Relaxed structures: amorphous As12Ge5Se56.4S26.6

A learned potential made each cell by melting and quenching, and set its density. DFT then relaxed only the atoms.

A cell of the glass (As10Ge4S21Se45), relaxed in r2SCAN-D3:
80
Lattice="13.4812 0 0 0 13.4812 0 0 0 13.4812" pbc="T T T"
Se 0.8 2.585 0.219
Se 12.132 3.446 0.177
S 2.889 6.04 0.362
S 11.217 10.25 0.739
Se 10.808 1.748 1.088
Se 3.66 11.503 1.107
Ge 4.344 4.624 1.381
As 7.103 10.995 1.375
Se 8.906 5.115 1.498
Se 1.071 5.748 1.508
As 7.095 6.743 1.5
S 12.585 11.258 1.891
Se 5.054 9.976 2.168
Se 3.537 2.679 2.433
Se 10.436 6.493 2.597
Se 7.371 1.095 2.718
S 5.601 5.74 2.854
Se 8.655 10.121 3.034
Se 1.12 7.574 3.109
Se 1.488 0.102 3.236
Se 9.28 13.389 3.57
Se 12.616 10.303 3.871
S 0.484 1.925 3.983
As 2.077 3.568 4.171
S 10.08 1.773 4.462
Se 10.824 5.413 4.63
S 0.074 6.639 4.671
As 6.651 1.948 4.814
S 6.45 8.257 4.87
Se 5.064 12.326 4.923
S 11.499 11.895 5.025
Se 1.694 12.026 5.014
As 7.598 10.241 5.209
S 4.568 8.428 5.539
S 3.489 2.805 5.787
S 8.694 2.191 5.894
Se 8.816 5.71 5.88
S 6.552 0.004 6.013
Se 9.419 9.063 6.272
S 3.323 12.666 6.287
As 10.996 10.75 6.916
S 1.656 8.595 7.018
As 12.719 1.773 7.165
Se 0.156 4.051 7.201
Ge 2.185 2.849 7.594
S 9.661 12.367 7.714
Se 10.048 5.148 7.805
Se 5.203 8.973 7.912
S 1.15 0.922 8.07
S 0.086 7.914 8.161
Se 6.356 5.541 8.268
Se 5.715 3.257 8.478
Ge 2.996 9.267 8.724
Se 11.266 1.851 9.109
S 2.525 11.393 9.213
Se 11.159 13.008 9.277
Se 1.063 6.392 9.392
Se 3.611 3.352 9.466
As 8.339 5.309 9.585
As 7.086 10.928 9.811
Se 8.733 7.616 10.133
S 5.81 9.222 10.327
Se 11.03 7.043 10.361
Se 5.721 12.921 10.482
Se 2.588 7.812 10.579
Se 12.611 9.975 10.949
Ge 2.088 11.775 11.372
Se 0.984 1.738 11.453
Se 8.768 10.794 11.564
Se 2.969 0.507 11.688
Se 13.229 12.123 11.691
Se 8.427 1.611 11.758
Se 6.551 0.359 12.438
Se 11.525 6.944 12.643
Se 10.213 0.444 12.729
Se 6.185 6.14 12.812
Se 2.886 10.057 12.807
As 12.767 8.972 13.123
S 5.702 4.007 13.203
Se 7.866 9.394 13.192

A cell of the glass (As10Ge4S22Se46), relaxed in r2SCAN-D3:
82
Lattice="13.593 0 0 0 13.593 0 0 0 13.593" pbc="T T T"
Se 10.694 4.007 0.079
Se 9.619 13.397 0.13
Se 3.445 13.584 0.121
Se 11.026 10.064 0.313
Se 0.531 8.318 0.393
Se 13.202 12.768 0.485
S 12.589 2.968 0.633
Se 12.376 6.689 0.62
Se 4.779 2.801 0.739
As 6.557 4.41 0.706
Se 8.396 7.216 0.779
As 3.378 5.97 1.477
S 8.067 10.745 1.471
S 0.548 9.754 2.025
S 5.546 5.933 2.076
Se 7.783 3.067 2.277
As 9.767 4.43 2.365
S 6.311 11.338 2.401
Se 3.205 12.986 2.467
Ge 8.512 8.797 2.564
S 13.036 13.469 2.589
Se 12.902 3.626 2.705
S 5.308 9.609 2.66
S 2.492 1.294 3.251
S 2.475 4.825 3.257
Se 10.916 2.689 3.549
Se 1.867 8.601 3.508
Se 10.651 8.725 3.557
S 12.17 11.95 3.611
Se 5.78 0.519 4.005
As 4.343 2.468 4.094
Se 6.701 8.603 4.114
Se 10.108 12.478 4.295
Se 3.351 6.077 4.897
As 7.683 1.457 5.122
Se 8.302 5.975 5.074
Ge 10.268 7.297 5.413
Se 1.71 9.836 5.437
Se 12.002 5.67 5.536
Se 3.448 11.545 5.459
S 7.335 11.658 6.079
S 3.712 2.483 6.297
Se 1.696 1.475 6.411
S 6.91 3.244 6.36
Se 0.06 7.121 6.497
Se 1.85 5.645 6.633
S 8.576 4.337 6.663
Se 11.939 10.141 6.743
As 10.508 12.108 6.676
S 12.295 13.486 6.982
Se 7.557 0.037 7.107
Se 11.194 1.809 7.058
Se 10.257 8.643 7.395
Se 6.441 8.334 7.489
Ge 6.149 10.688 7.713
Se 3.941 11.607 7.721
S 1.103 2.306 8.335
Se 11.234 2.309 9.345
Se 5.572 7.998 9.63
S 6.409 3.073 9.68
Se 7.244 11.311 9.745
As 13.242 6.288 9.775
Se 1.684 0.801 9.881
Se 5.387 1.147 9.879
S 12.822 8.437 10.171
Se 10.993 5.572 10.338
S 9.449 1.485 10.386
Se 1.328 9.248 10.413
S 2.442 7.3 10.49
As 7.081 9.277 11.038
Se 3.43 1.711 11.111
Se 8.087 3.062 11.125
Se 9.781 7.434 11.062
Se 3.911 10.901 11.242
S 11.526 12.313 11.16
Se 1.195 5.987 11.71
As 9.783 11.434 12.333
As 11.676 0.454 12.64
Se 5.353 9.645 12.653
Se 2.317 11.77 12.7
Ge 10.482 7.841 13.329
S 3.336 4.274 13.554

A cell of the glass (As10Ge4S22Se47), relaxed in r2SCAN-D3:
83
Lattice="13.6519 0 0 0 13.6519 0 0 0 13.6519" pbc="T T T"
Se 9.362 2.147 0.085
S 13.614 9.178 0.163
S 6.554 10.351 0.524
Se 0.178 3.447 0.703
Se 5.584 4.465 0.776
Se 4.591 0.325 1.076
S 2.354 0.607 1.062
S 7.543 8.817 1.42
Se 12.517 1.648 1.54
As 2.362 2.828 1.458
Se 11.213 7.396 1.73
Se 3.171 10.07 2.027
Se 10.717 10.87 2.29
Se 11.262 5.145 2.464
Se 8.521 13.525 2.503
S 5.46 1.503 2.664
Se 6.448 5.571 2.675
Ge 8.601 9.999 3.057
S 10.499 12.923 3.165
S 0.156 12.211 3.327
As 7.994 3.851 3.367
Se 3.768 11.688 3.612
S 2.035 2.561 3.699
Se 7.327 11.883 3.734
Se 0.044 8.713 3.778
Se 3.74 7.686 3.96
S 9.816 5.035 4.113
Se 0.75 5.801 4.161
Se 2.791 4.512 4.326
As 1.83 12.697 4.742
Se 5.266 0.722 4.853
As 12.971 10.764 4.891
S 8.871 8.858 4.992
Se 7.227 7.43 5.239
Se 5.292 8.921 5.186
As 1.589 7.716 5.296
As 5.209 3.09 5.388
S 7.418 3.652 5.573
S 1.138 11.103 6.208
Se 12.605 3.228 6.344
Se 8.373 12.897 6.84
Se 0.939 2.119 6.946
Se 12.078 13.508 6.937
As 10.754 1.838 7.039
S 12.397 6.537 7.286
Se 10.214 6.589 7.36
Se 10.379 11.972 7.593
Se 3.888 12.84 7.607
Se 4.683 2.97 7.774
Se 12.641 8.726 7.872
Se 5.483 11.146 7.902
Se 4.311 9.158 8.103
Se 4.134 5.21 8.178
Se 1.703 5.358 8.189
S 1.018 8.97 8.71
Se 7.439 0.042 8.844
As 8.099 2.371 8.879
Se 8.435 9.043 9.132
S 0.917 2.068 9.168
Se 10.481 2.227 9.406
S 7.904 5.626 9.579
Se 0.922 13.557 9.62
As 9.681 6.991 9.707
Ge 1.321 7.055 9.864
Se 3.187 13.148 9.887
Se 3.563 9.516 10.427
Se 11.793 10.021 10.584
S 7.11 9.106 10.84
Se 6.964 2.457 11.006
S 3.222 7.432 10.993
S 13.189 6.436 11.084
Ge 7.766 4.601 11.581
S 9.26 12.259 11.64
S 5.911 12.469 11.755
Ge 12.424 8.295 12.099
As 7.37 11.036 12.127
Se 11.11 11.456 12.354
Se 6.082 5.883 12.644
Se 9.619 4.413 13.105
Se 10.357 7.664 13.174
Se 0.729 11.15 13.175
S 11.317 1.208 13.406
Se 3.035 10.882 13.442

A cell of the glass (As10Ge4S22Se47), relaxed in r2SCAN-D3:
83
Lattice="13.6519 0 0 0 13.6519 0 0 0 13.6519" pbc="T T T"
S 9.75 13.333 0.205
Se 4.23 6.087 0.262
S 3.775 10.553 0.259
S 6.451 6.089 0.568
S 0.641 11.881 0.616
Se 13.325 4.1 1.023
S 12.5 10.966 0.999
Se 7.734 10.27 1.393
Ge 13.509 9.11 1.782
Se 2.849 3.021 1.903
Se 0.579 2.313 2.232
Se 9.752 2.238 2.332
S 8.532 8.517 2.392
Ge 3.416 10.041 2.43
Se 3.606 6.333 2.504
Se 7.486 2.303 2.614
Se 12.005 7.583 2.726
Se 4.78 8.249 3.169
S 1.372 9.741 3.3
Se 10.637 4.261 3.429
S 4.131 2.359 3.508
As 10.398 9.275 3.474
Se 4.376 11.95 3.471
S 7.711 12.788 4.1
Se 6.995 1.148 4.635
Se 4.474 3.896 5.122
S 9.5 4.229 5.249
Se 1.466 6.848 5.167
Se 9.788 8.155 5.513
S 4.348 11.166 5.546
S 0.161 5.173 5.623
Se 9.215 12.211 5.623
Se 10.177 2.164 5.899
S 6.045 10.098 5.934
S 3.212 0.784 6.258
As 12.064 8.107 6.337
Se 12.824 0.316 6.738
Se 3.124 7.187 6.837
Ge 7.411 11.532 7.045
As 4.173 2.634 7.184
Se 12.343 5.874 7.166
S 8.03 6.026 7.556
Se 13.523 11.939 7.627
Se 2.607 9.284 7.729
S 9.07 1.877 7.756
Se 6.342 13.513 7.875
Se 2.647 13.42 8.082
Se 11.311 11.096 8.239
Se 2.144 3.418 8.257
S 12.571 1.713 8.439
Se 6.149 5.802 8.493
Se 11.849 8.877 8.618
Se 8.265 10.465 9.026
Se 4.662 12.307 8.957
As 10.63 0.765 9.107
Se 6.837 8.69 9.437
S 6.396 3.839 9.558
Se 9.66 5.646 9.623
S 3.008 4.841 9.694
As 1.858 8.557 9.897
Se 11.807 5.966 10.659
Se 1.68 10.828 10.716
S 3.8 7.92 10.938
Se 4.194 1.653 11.033
Se 10.042 2.103 11.015
As 4.601 4.008 11.079
Se 5.277 9.504 11.113
S 0.115 2.874 11.275
As 6.596 1.321 11.359
Se 12.475 13.199 11.46
Se 0.831 0.769 11.638
As 8.229 4.57 11.69
As 8.726 12.353 12.099
Se 7.126 6.687 12.228
Se 6.424 12.926 12.604
S 0.87 4.016 12.777
Se 11.114 6.585 12.787
Se 8.62 10.085 12.82
As 11.234 1.058 12.875
Ge 1.738 10.33 13.037
Se 6.936 2.964 13.104
Se 9.972 4.668 13.454
Se 0.853 8.185 13.491

A cell of the glass (As10Ge4S22Se46), relaxed in r2SCAN-D3:
82
Lattice="13.593 0 0 0 13.593 0 0 0 13.593" pbc="T T T"
Se 1.635 7.218 0.088
Se 5.902 5.279 0.332
Se 8.403 8.129 0.46
Se 4.277 11.177 0.467
Se 10.511 4.165 1.066
S 12.357 5.463 1.206
Se 7.281 3.841 1.53
Se 11.124 10.266 1.515
Se 3.589 2.176 1.687
S 4.132 5.47 1.767
Se 3.359 7.47 1.79
Se 7.381 9.55 2.048
S 8.817 13.185 2.033
As 4.821 12.568 2.386
S 2.942 0.244 2.513
As 8.995 5.337 2.497
Ge 9.188 11.028 2.633
Se 13.36 1.93 2.651
Se 12.383 6.486 3.089
S 0.927 3.584 3.713
S 3.934 10.895 3.671
Se 6.744 1.766 3.764
Se 13.254 10.115 4.047
Se 11.83 1.141 4.154
S 9.523 4.214 4.424
Se 13.091 4.789 4.736
Se 0.671 12.144 4.677
S 9.471 11.001 4.862
Se 10.149 8.886 4.977
Se 7.22 13.469 5.108
Ge 7.542 3.532 5.157
Se 6.103 5.404 5.174
Se 4.019 4.359 5.368
Se 1.846 7.758 5.515
S 3.896 11.601 5.597
S 8.356 7.809 5.697
S 13.437 8.647 5.693
S 12.889 13.492 5.699
As 8.978 0.801 6.497
Se 5.646 10.823 6.7
Se 5.08 8.522 6.829
As 2.519 0.984 6.869
S 7.917 2.703 7.194
S 4.678 1.414 7.436
As 2.812 8.823 7.45
Se 1.795 3.122 7.721
As 4.161 3.618 7.681
Se 10.792 4.437 7.863
As 9.005 7.538 7.863
Se 11.721 11.045 8.072
Se 12.82 5.68 8.202
Se 8.398 12.929 8.314
S 7.27 6.133 8.436
Se 2.528 6.712 8.557
S 7.993 9.417 8.671
Se 1.883 13.121 8.751
Se 10.557 12.828 9.203
Se 13.495 0.555 9.383
S 12.811 10.044 9.676
Se 10.804 3.07 9.774
As 11.353 8.383 10.256
Se 12.778 6.441 10.381
Se 3.766 7.128 10.549
As 7.093 6.458 10.6
Se 7.77 8.844 10.78
S 8.984 3.591 10.899
Se 3.32 9.253 11.259
Se 5.8 12.698 11.294
Ge 0.407 1.466 11.547
Se 3.314 3.482 11.502
Se 9.189 5.682 11.593
Se 1.028 3.752 11.886
Se 5.935 1.191 12.327
S 11.564 8.376 12.508
Se 1.997 13.575 12.504
S 1.49 9.078 12.63
S 12.051 1.627 12.656
Ge 3.647 1.631 12.934
S 6.189 11.341 12.98
As 9.91 9.783 13.058
Se 9.398 13.126 13.511
Se 11.757 13.164 13.546

A cell of the glass (As10Ge4S22Se47), relaxed in r2SCAN-D3:
83
Lattice="13.6519 0 0 0 13.6519 0 0 0 13.6519" pbc="T T T"
Se 8.817 0.323 0.083
Se 12.186 2.457 0.544
Se 10.973 8.919 0.542
As 7.039 5.002 0.658
Se 11.198 11.209 0.704
S 1.955 3.173 1.034
Se 10.357 3.837 0.972
Se 13.584 5.861 1.462
Se 7.602 11.718 1.572
Se 4.873 0.827 1.686
Se 3.201 10.913 1.68
S 13.212 11.419 1.715
Ge 7.673 7.956 1.884
S 5.303 5.603 2.048
Se 8.347 1.444 2.08
As 3.131 8.581 2.175
Se 9.953 8.115 2.52
S 6.551 9.967 2.584
Ge 0.986 4.191 2.767
Se 13.084 13.215 2.939
As 6.644 13.535 2.98
Se 3.128 0.403 3.255
S 6.617 6.539 3.314
Se 1.107 8.471 3.528
Se 12.9 2.871 3.803
Se 3.57 11.87 3.861
S 2.641 4.712 4.16
S 8.094 3.257 4.82
Se 7.427 9.627 4.763
S 9.234 10.766 4.876
S 12.074 12.692 4.864
S 9.043 6.557 5.426
Se 9.801 4.491 5.46
Se 2.196 8.234 5.585
S 5.295 1.763 5.663
Ge 1.753 5.911 5.822
S 13.302 3.377 5.934
Se 13.31 11.239 5.936
Se 8.709 12.737 5.862
Se 13.061 5.582 6.012
S 5.777 5.073 6.191
As 6.806 3.117 6.713
As 5.593 11.979 6.815
Se 1.412 12.454 6.906
Se 4.573 0.471 7.286
Se 9.026 7.534 7.426
S 7.678 12.179 7.698
S 2.42 5.208 7.829
Ge 4.63 5.333 8.069
Se 11.004 0.838 8.402
S 4.514 11.159 8.656
Se 5.379 7.395 8.991
Se 7.599 6.611 9.051
As 0.409 12.719 9.102
S 9.942 4.101 9.188
Se 4.852 3.438 9.455
As 11.555 5.682 9.517
Se 1.404 1.265 9.678
Se 13.181 3.892 9.676
Se 0.858 7.231 9.98
Se 9.486 9.557 10.014
Se 10.124 13.084 10.077
As 11.247 2.508 10.172
Se 11.294 11.006 10.208
S 1.688 11.37 10.409
S 5.351 11.916 10.371
Se 7.45 1.537 10.623
As 6.812 3.934 10.848
Se 12.853 8.203 11.29
Se 2.795 0.649 11.454
Se 2.25 6.022 11.475
Se 6.073 10.108 11.476
Se 11.274 6.297 11.867
Se 8.31 10.295 11.969
Se 0.403 11.68 12.133
S 3.545 7.589 12.3
S 6.971 0.516 12.46
Se 9.483 4.243 12.484
Se 5.455 4.058 12.78
Se 1.408 0.036 13.181
As 0.233 4.124 13.461
S 7.298 7.21 13.507
Se 2.211 8.798 13.591
